Relaxed structures from a DFT study of the hcp Ru(0001) / 7 atomic planes of Ta-terminated rock-salt TaN(111) / fcc Cu(111) junction

They can include metastable forms and reference structures, such as a clean host or a free molecule. Learned potentials proposed many of the starting structures, and made any amorphous part.

The stack (Cu65N27Ru60Ta36), relaxed in r2SCAN under constraints:
188
Lattice="9.2423 0 0 -4.6212 8.0041 0 0 0 42" pbc="T T F"
Ru 3.081 0 6.5
Ru 7.702 0 6.5
Ru 0.77 1.334 6.5
Ru 5.391 1.334 6.5
Ru -1.54 2.668 6.5
Ru 3.081 2.668 6.5
Ru 0.77 4.002 6.5
Ru 5.391 4.002 6.5
Ru -1.54 5.336 6.5
Ru 3.081 5.336 6.5
Ru -3.851 6.67 6.5
Ru 0.77 6.67 6.5
Ru 0 0 8.647
Ru 4.621 0 8.647
Ru 2.311 1.334 8.647
Ru 6.932 1.334 8.647
Ru 0 2.668 8.647
Ru 4.621 2.668 8.647
Ru -2.311 4.002 8.647
Ru 2.311 4.002 8.647
Ru 0 5.336 8.647
Ru 4.621 5.336 8.647
Ru -2.311 6.67 8.647
Ru 2.311 6.67 8.647
Ru 3.071 0.004 10.782
Ru 7.704 0.004 10.783
Ru 0.767 1.334 10.797
Ru 5.389 1.328 10.785
Ru 3.083 2.672 10.783
Ru 7.692 2.672 10.782
Ru 0.767 3.995 10.785
Ru 5.388 4.002 10.796
Ru -1.539 5.34 10.782
Ru 3.071 5.34 10.782
Ru 0.767 6.67 10.795
Ru 5.388 6.663 10.786
Ru 6.927 1.333 12.933
Ru 2.307 1.362 12.916
Ru -0.033 2.656 12.915
Ru 4.641 2.652 12.91
Ru -2.314 4.029 12.916
Ru 2.306 4.002 12.933
Ru 0.02 5.321 12.909
Ru 4.588 5.325 12.914
Ru -2.316 6.67 12.933
Ru 2.307 6.698 12.915
Ru -4.602 7.988 12.912
Ru -0.034 7.992 12.913
Ru 2.968 0.037 15.095
Ru 7.782 0.067 15.095
Ru 5.407 1.223 15.103
Ru 0.768 1.334 15.102
Ru 3.159 2.733 15.089
Ru 7.591 2.704 15.095
Ru 0.787 3.888 15.11
Ru 5.387 4.004 15.096
Ru -1.461 5.403 15.089
Ru 2.97 5.374 15.096
Ru 5.406 6.558 15.109
Ru 0.769 6.674 15.096
Ta -0.716 2.225 17.336
Ta 2.261 2.195 17.329
Ta 5.37 2.286 17.318
Ta -2.357 4.854 17.312
Ta 3.904 4.893 17.334
Ta 0.739 4.96 17.312
Ta 2.261 7.525 17.325
Ta -3.866 7.614 17.336
Ta -0.713 7.569 17.332
N 6.957 1.344 18.463
N 2.325 4.036 18.452
N -2.268 6.672 18.454
N 3.817 1.357 18.679
N -0.804 4.022 18.687
N 3.812 6.69 18.696
N 0.711 1.318 18.78
N 5.354 3.995 18.776
N 0.731 6.646 18.787
Ta 5.479 0.517 19.837
Ta 0.87 3.193 19.835
Ta 5.493 5.885 19.849
Ta 2.253 0.312 19.915
Ta 6.89 2.98 19.942
Ta 8.3 0.513 20.02
Ta 3.674 3.176 19.979
Ta 2.276 5.642 19.982
Ta -0.931 5.837 20.02
N -0.705 2.39 21.15
N 3.983 4.954 21.13
N -0.724 7.738 21.13
N 5.243 2.203 21.242
N 0.619 4.851 21.244
N 2.173 2.111 21.272
N -2.477 4.746 21.265
N 2.147 7.425 21.277
N -3.98 7.534 21.278
Ta 6.958 1.316 22.351
Ta 2.305 4.035 22.393
Ta -2.267 6.643 22.385
Ta 0.511 1.322 22.521
Ta 0.49 6.631 22.503
Ta 3.743 1.325 22.603
Ta 5.202 3.927 22.569
Ta -0.894 4.021 22.594
Ta 3.69 6.497 22.573
N 8.282 0.294 23.749
N 2.1 0.391 23.686
N 5.369 0.394 23.706
N 0.743 3.132 23.729
N 5.401 5.79 23.676
N 6.794 3.035 23.761
N 2.038 5.723 23.802
N 3.597 3.085 23.863
N -0.909 5.683 23.924
Ta -0.881 2.124 24.969
Ta 5.223 2.151 24.956
Ta 3.737 4.888 24.956
Ta -3.996 7.498 25.019
Ta -0.959 7.505 24.972
Ta 2.16 2.101 25.068
Ta -2.51 4.814 25.07
Ta 2.174 7.519 25.073
Ta 0.632 4.759 25.187
Cu 6.456 1.331 27.143
Cu 5.395 3.646 27.144
Cu 1.99 0.14 27.172
Cu 8.671 0.398 27.173
Cu 3.892 1.615 27.162
Cu -1.363 3.437 27.169
Cu 2.854 3.858 27.16
Cu -1.616 5.912 27.24
Cu 5.118 6.034 27.18
Cu 0.383 7.341 27.176
Cu 0.838 2.416 27.255
Cu 2.68 6.293 27.267
Cu 0.633 4.917 27.638
Cu 7.787 1.67 29.241
Cu 5.275 2.217 29.249
Cu 4.493 4.669 29.249
Cu 3.528 0.33 29.257
Cu 0.978 0.977 29.304
Cu 2.743 2.742 29.296
Cu -2.264 4.164 29.285
Cu -2.912 6.575 29.308
Cu 3.889 7.128 29.308
Cu 1.476 7.775 29.288
Cu 0.237 3.445 29.443
Cu 2.115 5.259 29.451
Cu -0.417 5.991 29.451
Cu 7.424 0.196 31.347
Cu 4.93 0.794 31.326
Cu 6.696 2.648 31.322
Cu 4.212 3.248 31.327
Cu 5.967 5.109 31.35
Cu 2.441 1.391 31.352
Cu -0.059 2.002 31.383
Cu 1.729 3.845 31.4
Cu -0.792 4.496 31.396
Cu 3.525 5.73 31.386
Cu 1.029 6.354 31.396
Cu -1.501 6.97 31.39
Cu -3.966 7.571 31.372
Cu 8.841 0.602 33.402
Cu 6.353 1.218 33.402
Cu 3.865 1.833 33.402
Cu 1.376 2.449 33.402
Cu -1.112 3.065 33.402
Cu 5.642 3.681 33.402
Cu 3.154 4.296 33.402
Cu 0.666 4.912 33.402
Cu -1.823 5.528 33.402
Cu 4.931 6.143 33.402
Cu 2.443 6.759 33.402
Cu -0.045 7.375 33.402
Cu -2.534 7.99 33.402
Cu 3.509 0.397 35.447
Cu 1.021 1.013 35.447
Cu 7.775 1.628 35.447
Cu 5.287 2.244 35.447
Cu 2.798 2.86 35.447
Cu 0.31 3.475 35.447
Cu -2.178 4.091 35.447
Cu 4.576 4.707 35.447
Cu 2.087 5.322 35.447
Cu -0.401 5.938 35.447
Cu -2.889 6.554 35.447
Cu 3.865 7.17 35.447
Cu 1.376 7.785 35.447

The stack (Cu65N27Ru60Ta36), relaxed in r2SCAN under constraints:
188
Lattice="9.2423 0 0 -4.6212 8.0041 0 0 0 42" pbc="T T F"
Ru 3.081 0 6.5
Ru 7.702 0 6.5
Ru 0.77 1.334 6.5
Ru 5.391 1.334 6.5
Ru -1.54 2.668 6.5
Ru 3.081 2.668 6.5
Ru 0.77 4.002 6.5
Ru 5.391 4.002 6.5
Ru -1.54 5.336 6.5
Ru 3.081 5.336 6.5
Ru -3.851 6.67 6.5
Ru 0.77 6.67 6.5
Ru 0 0 8.647
Ru 4.621 0 8.647
Ru 2.311 1.334 8.647
Ru 6.932 1.334 8.647
Ru 0 2.668 8.647
Ru 4.621 2.668 8.647
Ru -2.311 4.002 8.647
Ru 2.311 4.002 8.647
Ru 0 5.336 8.647
Ru 4.621 5.336 8.647
Ru -2.311 6.67 8.647
Ru 2.311 6.67 8.647
Ru 3.071 0.004 10.781
Ru 7.704 0.004 10.783
Ru 0.767 1.334 10.797
Ru 5.388 1.327 10.786
Ru 3.082 2.672 10.783
Ru 7.692 2.672 10.781
Ru 0.767 3.996 10.787
Ru 5.388 4.002 10.796
Ru -1.538 5.34 10.784
Ru 3.071 5.34 10.78
Ru 0.767 6.67 10.797
Ru 5.388 6.664 10.786
Ru 6.927 1.335 12.934
Ru 2.306 1.362 12.916
Ru -0.034 2.657 12.917
Ru 4.64 2.652 12.908
Ru -2.316 4.03 12.915
Ru 2.305 4.003 12.934
Ru 0.019 5.321 12.911
Ru 4.587 5.325 12.914
Ru -2.316 6.67 12.932
Ru 2.306 6.698 12.915
Ru -4.602 7.988 12.909
Ru -0.033 7.993 12.915
Ru 2.969 0.036 15.094
Ru 7.781 0.066 15.095
Ru 5.41 1.216 15.112
Ru 0.764 1.334 15.096
Ru 3.158 2.734 15.089
Ru 7.592 2.706 15.09
Ru 0.786 3.885 15.109
Ru 5.386 4.006 15.097
Ru -1.46 5.403 15.098
Ru 2.97 5.373 15.091
Ru 5.408 6.556 15.104
Ru 0.766 6.671 15.102
Ta -0.725 2.223 17.34
Ta 2.258 2.185 17.316
Ta 5.348 2.287 17.307
Ta -2.37 4.859 17.321
Ta 0.74 4.947 17.33
Ta 3.894 4.895 17.339
Ta 2.254 7.535 17.333
Ta -3.883 7.618 17.319
Ta -0.718 7.562 17.331
N 6.936 1.396 18.468
N 2.324 4.011 18.461
N -2.288 6.694 18.463
N 3.799 1.337 18.683
N -0.829 4.006 18.686
N 3.801 6.665 18.685
N 0.741 1.308 18.774
N 5.365 3.971 18.781
N 0.723 6.628 18.781
Ta 5.478 0.509 19.815
Ta 0.837 3.187 19.834
Ta 5.485 5.853 19.839
Ta 8.283 0.482 19.941
Ta 2.244 0.292 19.996
Ta 6.896 2.996 20.032
Ta 3.69 3.155 19.976
Ta 2.247 5.617 19.976
Ta -0.948 5.813 19.993
N 3.941 4.966 21.133
N -0.661 7.633 21.092
N 2.182 2.129 21.227
N -0.59 2.166 21.171
N 5.156 2.16 21.266
N -2.501 4.826 21.287
N 0.589 4.859 21.266
N 2.177 7.44 21.268
N -4.051 7.511 21.263
Ta 6.897 1.377 22.313
Ta -0.966 3.82 22.445
Ta 2.292 4.013 22.383
Ta -2.304 6.697 22.423
Ta 0.777 1.217 22.603
Ta 3.64 1.179 22.557
Ta 5.161 3.955 22.563
Ta 3.71 6.525 22.586
Ta 0.522 6.629 22.56
N 5.324 0.436 23.717
N 8.283 0.377 23.69
N 6.721 3.023 23.744
N 0.685 3.104 23.668
N 5.429 5.773 23.722
N 3.637 2.928 23.801
N -0.947 5.642 23.787
N 2.057 5.719 23.773
N 2.196 0.251 23.98
Ta -0.932 2.146 24.947
Ta 3.71 4.812 24.884
Ta -4.109 7.462 25.043
Ta 2.071 2.125 25.057
Ta 5.252 2.167 25.065
Ta -2.438 4.759 25.066
Ta 0.628 4.76 25.066
Ta -0.827 7.457 25.104
Ta 2.175 7.499 25.055
Cu 2.319 4.197 27.135
Cu 8.068 0.674 27.151
Cu 5.6 0.869 27.229
Cu 3.393 1.916 27.247
Cu 0.387 2.732 27.152
Cu 7.074 2.994 27.152
Cu 4.841 3.918 27.155
Cu -0.733 5.024 27.232
Cu -3.038 6.015 27.241
Cu 3.773 6.278 27.154
Cu 1.264 6.431 27.248
Cu 1.343 0.463 27.251
Cu -1.055 7.455 27.569
Cu -0.975 2.124 29.248
Cu 5.74 2.666 29.238
Cu 0.759 4.031 29.237
Cu 4.403 7.666 29.24
Cu 6.558 0.179 29.314
Cu 1.553 1.619 29.327
Cu 3.314 3.373 29.297
Cu -1.822 4.564 29.314
Cu 5.013 5.21 29.301
Cu 2.571 5.773 29.297
Cu 4.039 0.888 29.426
Cu 0.052 6.392 29.419
Cu -2.461 7.077 29.444
Cu 0.086 1.095 31.326
Cu 6.845 1.708 31.323
Cu -0.627 3.556 31.323
Cu 2.567 0.499 31.396
Cu 4.353 2.342 31.375
Cu 1.857 2.971 31.356
Cu 6.107 4.148 31.354
Cu 3.638 4.785 31.365
Cu 1.164 5.395 31.372
Cu -1.352 5.999 31.393
Cu 5.392 6.622 31.385
Cu 2.954 7.24 31.354
Cu 0.467 7.862 31.391
Cu 1.155 0.058 33.4
Cu 7.909 0.674 33.4
Cu 5.42 1.29 33.4
Cu 2.932 1.905 33.4
Cu 0.444 2.521 33.4
Cu 7.198 3.137 33.4
Cu 4.709 3.752 33.4
Cu 2.221 4.368 33.4
Cu -0.267 4.984 33.4
Cu -2.756 5.599 33.4
Cu 3.998 6.215 33.4
Cu 1.51 6.831 33.4
Cu -0.978 7.447 33.4
Cu 6.487 0.263 35.444
Cu 3.998 0.879 35.444
Cu 1.51 1.495 35.444
Cu -0.978 2.111 35.444
Cu 5.776 2.726 35.444
Cu 3.287 3.342 35.444
Cu 0.799 3.958 35.444
Cu -1.689 4.573 35.444
Cu 5.065 5.189 35.444
Cu 2.576 5.805 35.444
Cu 0.088 6.42 35.444
Cu -2.4 7.036 35.444
Cu 4.354 7.652 35.444

The stack (Cu65N27Ru60Ta36), relaxed in r2SCAN under constraints:
188
Lattice="9.2423 0 0 -4.6212 8.0041 0 0 0 42" pbc="T T F"
Ru 3.081 0 6.5
Ru 7.702 0 6.5
Ru 0.77 1.334 6.5
Ru 5.391 1.334 6.5
Ru -1.54 2.668 6.5
Ru 3.081 2.668 6.5
Ru 0.77 4.002 6.5
Ru 5.391 4.002 6.5
Ru -1.54 5.336 6.5
Ru 3.081 5.336 6.5
Ru -3.851 6.67 6.5
Ru 0.77 6.67 6.5
Ru 0 0 8.647
Ru 4.621 0 8.647
Ru 2.311 1.334 8.647
Ru 6.932 1.334 8.647
Ru 0 2.668 8.647
Ru 4.621 2.668 8.647
Ru -2.311 4.002 8.647
Ru 2.311 4.002 8.647
Ru 0 5.336 8.647
Ru 4.621 5.336 8.647
Ru -2.311 6.67 8.647
Ru 2.311 6.67 8.647
Ru 3.078 0 10.8
Ru 7.7 0.007 10.784
Ru 0.775 1.331 10.782
Ru 5.383 1.332 10.786
Ru 3.079 2.676 10.782
Ru 7.699 2.67 10.799
Ru 0.761 3.998 10.784
Ru 5.395 4 10.786
Ru -1.543 5.342 10.784
Ru 3.079 5.336 10.797
Ru 0.774 6.667 10.784
Ru 5.384 6.668 10.785
Ru 9.237 0.004 12.932
Ru 6.902 1.349 12.919
Ru 2.331 1.352 12.916
Ru -0.001 2.642 12.91
Ru 4.615 2.669 12.931
Ru -2.291 4.021 12.919
Ru 2.282 4.014 12.916
Ru 0 5.336 12.93
Ru 4.62 5.308 12.918
Ru -2.34 6.683 12.92
Ru 2.329 6.687 12.91
Ru 0.003 7.975 12.913
Ru 3.082 0.014 15.099
Ru 7.72 0.118 15.1
Ru 0.856 1.263 15.088
Ru 5.276 1.295 15.109
Ru -1.536 2.677 15.108
Ru 3.098 2.77 15.107
Ru 5.481 3.927 15.105
Ru 0.66 3.967 15.11
Ru 3.078 5.331 15.097
Ru -1.523 5.444 15.093
Ru 0.856 6.597 15.094
Ru 5.277 6.63 15.093
Ta -0.019 1.835 17.332
Ta 6.21 1.808 17.33
Ta -1.518 4.394 17.346
Ta 1.582 4.443 17.346
Ta 4.542 4.439 17.307
Ta 3.054 7.04 17.325
Ta -3.012 7.177 17.294
Ta -0.033 7.157 17.332
Ta 3.066 1.755 17.361
N 6.124 5.369 18.395
N 4.57 7.99 18.54
N 6.222 0.034 18.604
N 0.02 5.418 18.606
N 1.58 2.625 18.693
N 4.646 2.65 18.671
N 3.132 0.007 18.777
N 7.666 2.555 18.771
N 3.096 5.362 18.764
Ta -0.003 3.59 19.754
Ta 1.442 0.712 19.947
Ta 6.178 3.712 19.854
Ta -1.67 6.145 19.901
Ta 4.773 6.227 19.91
Ta 4.771 0.814 20.028
Ta 3.128 3.586 20.046
Ta 1.523 6.351 19.967
Ta 7.754 0.825 20.068
N 3.059 1.716 21.052
N 1.438 4.486 21.114
N 0.12 1.924 21.179
N 6.206 1.959 21.181
N 3.16 6.884 21.247
N -1.464 4.386 21.278
N 4.752 4.421 21.307
N -0.119 6.976 21.257
N -2.974 7.06 21.402
Ta 9.201 0.032 22.372
Ta 1.567 7.989 22.354
Ta 3.216 0.148 22.531
Ta 7.776 2.528 22.517
Ta 4.573 2.551 22.533
Ta 1.704 2.732 22.475
Ta 3.083 5.123 22.465
Ta 0.083 5.257 22.609
Ta -2.96 5.246 22.671
N 1.552 0.866 23.696
N 4.647 6.197 23.674
N -1.437 6.316 23.741
N 1.661 6.292 23.729
N 7.708 0.802 23.803
N 0.057 3.413 23.794
N 6.164 3.385 23.808
N 4.817 0.838 23.881
N 3.223 3.444 23.955
Ta 1.608 4.425 24.923
Ta -1.507 4.444 24.994
Ta -3.022 7.057 25.018
Ta 3.146 1.631 25.075
Ta 0.092 1.689 25.065
Ta 4.709 4.466 25.089
Ta 0.075 7.019 25.076
Ta 3.229 7.054 25.078
Ta 6.294 1.748 25.208
Cu 1.46 2.898 27.125
Cu 1.74 0.501 27.207
Cu 4.023 2.699 27.215
Cu -1.012 3.126 27.185
Cu 2.956 4.93 27.167
Cu 0.409 5.233 27.152
Cu -1.811 6.164 27.186
Cu 4.875 6.402 27.209
Cu 1.862 7.219 27.24
Cu 4.199 0.243 27.302
Cu 8.471 0.654 27.288
Cu 6.033 4.138 27.281
Cu 6.222 1.653 27.666
Cu 2.373 1.9 29.256
Cu -0.109 2.405 29.305
Cu 4.128 3.832 29.335
Cu 1.592 4.343 29.262
Cu -0.914 4.894 29.257
Cu 5.9 5.587 29.337
Cu 3.335 6.231 29.274
Cu 0.763 6.789 29.335
Cu -1.646 7.439 29.338
Cu -4.089 7.991 29.337
Cu 7.276 0.577 29.482
Cu 4.748 1.305 29.483
Cu 6.634 3.122 29.472
Cu 0.179 3.925 31.347
Cu 5.843 0.217 31.429
Cu 3.344 0.844 31.415
Cu 0.906 1.464 31.372
Cu 7.668 2.076 31.425
Cu 5.145 2.726 31.429
Cu 2.66 3.32 31.351
Cu -2.307 4.568 31.412
Cu 4.433 5.185 31.383
Cu 1.945 5.774 31.354
Cu -0.556 6.373 31.382
Cu -3.026 7.006 31.403
Cu 3.749 7.605 31.418
Cu 1.949 0.433 33.432
Cu -0.539 1.049 33.432
Cu 6.215 1.665 33.432
Cu 3.727 2.281 33.432
Cu 1.238 2.896 33.432
Cu -1.25 3.512 33.432
Cu 5.504 4.128 33.432
Cu 3.016 4.743 33.432
Cu 0.527 5.359 33.432
Cu -1.961 5.975 33.432
Cu 4.793 6.59 33.432
Cu 2.305 7.206 33.432
Cu -0.184 7.822 33.432
Cu 0.527 0.023 35.477
Cu 7.281 0.639 35.477
Cu 4.793 1.254 35.477
Cu 2.305 1.87 35.477
Cu -0.184 2.486 35.477
Cu 6.57 3.102 35.477
Cu 4.082 3.717 35.477
Cu 1.594 4.333 35.477
Cu -0.895 4.949 35.477
Cu 5.859 5.564 35.477
Cu 3.371 6.18 35.477
Cu 0.883 6.796 35.477
Cu -1.606 7.411 35.477

The stack (Cu64N27Ru60Ta36), relaxed in r2SCAN under constraints:
187
Lattice="9.2423 0 0 -4.6212 8.0041 0 0 0 42" pbc="T T F"
Ru 3.081 0 6.5
Ru 7.702 0 6.5
Ru 0.77 1.334 6.5
Ru 5.391 1.334 6.5
Ru -1.54 2.668 6.5
Ru 3.081 2.668 6.5
Ru 0.77 4.002 6.5
Ru 5.391 4.002 6.5
Ru -1.54 5.336 6.5
Ru 3.081 5.336 6.5
Ru -3.851 6.67 6.5
Ru 0.77 6.67 6.5
Ru 0 0 8.647
Ru 4.621 0 8.647
Ru 2.311 1.334 8.647
Ru 6.932 1.334 8.647
Ru 0 2.668 8.647
Ru 4.621 2.668 8.647
Ru -2.311 4.002 8.647
Ru 2.311 4.002 8.647
Ru 0 5.336 8.647
Ru 4.621 5.336 8.647
Ru -2.311 6.67 8.647
Ru 2.311 6.67 8.647
Ru 3.072 0.004 10.782
Ru 7.705 0.004 10.784
Ru 0.768 1.334 10.795
Ru 5.389 1.327 10.785
Ru 3.084 2.672 10.782
Ru 7.693 2.672 10.784
Ru 0.768 3.996 10.786
Ru 5.389 4.003 10.797
Ru -1.538 5.34 10.783
Ru 3.072 5.34 10.781
Ru 0.768 6.67 10.796
Ru 5.388 6.664 10.786
Ru 6.928 1.334 12.933
Ru 2.308 1.363 12.913
Ru -0.03 2.657 12.913
Ru 4.642 2.652 12.911
Ru -2.312 4.032 12.916
Ru 2.306 4.002 12.932
Ru 0.019 5.319 12.913
Ru 4.589 5.325 12.916
Ru -2.314 6.671 12.933
Ru 2.307 6.699 12.918
Ru -4.602 7.989 12.913
Ru -0.033 7.994 12.913
Ru 2.972 0.04 15.1
Ru 7.787 0.067 15.098
Ru 5.409 1.22 15.102
Ru 0.768 1.334 15.096
Ru 3.166 2.737 15.1
Ru 7.589 2.709 15.097
Ru 0.792 3.888 15.11
Ru 5.389 4.005 15.101
Ru -1.462 5.404 15.093
Ru 2.97 5.377 15.088
Ru 5.411 6.558 15.106
Ru 0.762 6.672 15.097
Ta -0.708 2.221 17.315
Ta 2.265 2.182 17.324
Ta 5.358 2.278 17.322
Ta -2.36 4.87 17.341
Ta 3.908 4.897 17.335
Ta 0.733 4.953 17.319
Ta -0.736 7.547 17.34
Ta 2.25 7.528 17.326
Ta -3.865 7.614 17.336
N 6.955 1.359 18.443
N 2.323 4.022 18.442
N -2.313 6.672 18.516
N 3.83 1.342 18.691
N -0.81 4.012 18.686
N 3.789 6.697 18.66
N 0.747 1.307 18.781
N 5.37 3.941 18.766
N 0.754 6.658 18.78
Ta 0.864 3.188 19.834
Ta 5.386 5.8 19.826
Ta 5.528 0.537 19.881
Ta 2.302 0.307 19.977
Ta 8.317 0.501 19.96
Ta 6.907 2.955 19.955
Ta 3.683 3.188 19.975
Ta 2.299 5.626 19.973
Ta -0.898 5.855 19.996
N -0.643 2.308 21.133
N 5.232 2.218 21.239
N -2.405 4.807 21.166
N 2.199 7.435 21.246
N -3.969 7.538 21.183
N -0.626 7.668 21.178
N 2.208 2.087 21.257
N 0.599 4.875 21.252
N 3.991 4.973 21.315
Ta 2.304 4.002 22.281
Ta 6.953 1.349 22.446
Ta -2.291 6.68 22.355
Ta 0.562 1.26 22.547
Ta 3.776 1.264 22.59
Ta -0.953 3.887 22.562
Ta 5.49 3.91 22.585
Ta 0.634 6.638 22.566
Ta 3.795 6.802 22.585
N 5.481 0.47 23.738
N 3.755 3.121 23.674
N 2.242 5.698 23.671
N 5.358 5.78 23.662
N 2.125 0.432 23.754
N 0.698 3.083 23.767
N -0.908 5.639 23.783
N 8.375 0.612 24.01
N 7.028 2.923 24.021
Ta -0.84 7.528 24.818
Ta 2.255 2.242 25.009
Ta 5.27 2.187 25.003
Ta -2.446 4.827 25.029
Ta 0.724 4.868 25.01
Ta 3.769 4.851 24.953
Ta -3.925 7.487 25.029
Ta 2.267 7.466 25.011
Ta -0.876 2.154 25.542
Cu -2.183 6.914 27.049
Cu 6.42 0.785 27.149
Cu 3.926 0.969 27.061
Cu 1.334 1.17 27.142
Cu 3.645 3.365 27.121
Cu 5.116 5.47 27.131
Cu 2.554 5.696 27.126
Cu 0.336 6.648 27.055
Cu 6.159 3.217 27.197
Cu 1.194 3.589 27.173
Cu -1.055 4.559 27.151
Cu 3.974 7.72 27.203
Cu 2.965 1.956 29.139
Cu -2.546 5.6 29.143
Cu 1.678 7.011 29.139
Cu 7.994 0.82 29.235
Cu 5.459 1.477 29.211
Cu 0.551 2.524 29.224
Cu -1.828 3.228 29.236
Cu 4.852 3.877 29.227
Cu 2.396 4.409 29.226
Cu 0.016 5.088 29.203
Cu 4.086 6.272 29.232
Cu -0.84 7.521 29.15
Cu -3.377 7.998 29.206
Cu 2.709 0.534 31.218
Cu 4.449 2.401 31.245
Cu 1.995 3.007 31.245
Cu 6.277 4.233 31.247
Cu 1.322 5.506 31.243
Cu -1.179 6.085 31.217
Cu -3.669 6.662 31.245
Cu 3.075 7.329 31.247
Cu 0.576 7.946 31.219
Cu 0.23 1.14 31.251
Cu 6.962 1.789 31.256
Cu -0.464 3.636 31.252
Cu 3.781 4.855 31.272
Cu 6.632 0.348 33.278
Cu 4.144 0.964 33.278
Cu 1.656 1.58 33.278
Cu -0.832 2.195 33.278
Cu 5.922 2.811 33.278
Cu 3.433 3.427 33.278
Cu 0.945 4.043 33.278
Cu -1.543 4.658 33.278
Cu 5.211 5.274 33.278
Cu 2.722 5.89 33.278
Cu 0.234 6.505 33.278
Cu -2.254 7.121 33.278
Cu 4.5 7.737 33.278
Cu 1.3 0.143 35.322
Cu 8.054 0.759 35.322
Cu 5.566 1.375 35.322
Cu 3.078 1.99 35.322
Cu 0.589 2.606 35.322
Cu 7.343 3.222 35.322
Cu 4.855 3.837 35.322
Cu 2.367 4.453 35.322
Cu -0.122 5.069 35.322
Cu -2.61 5.684 35.322
Cu 4.144 6.3 35.322
Cu 1.656 6.916 35.322
Cu -0.832 7.531 35.322
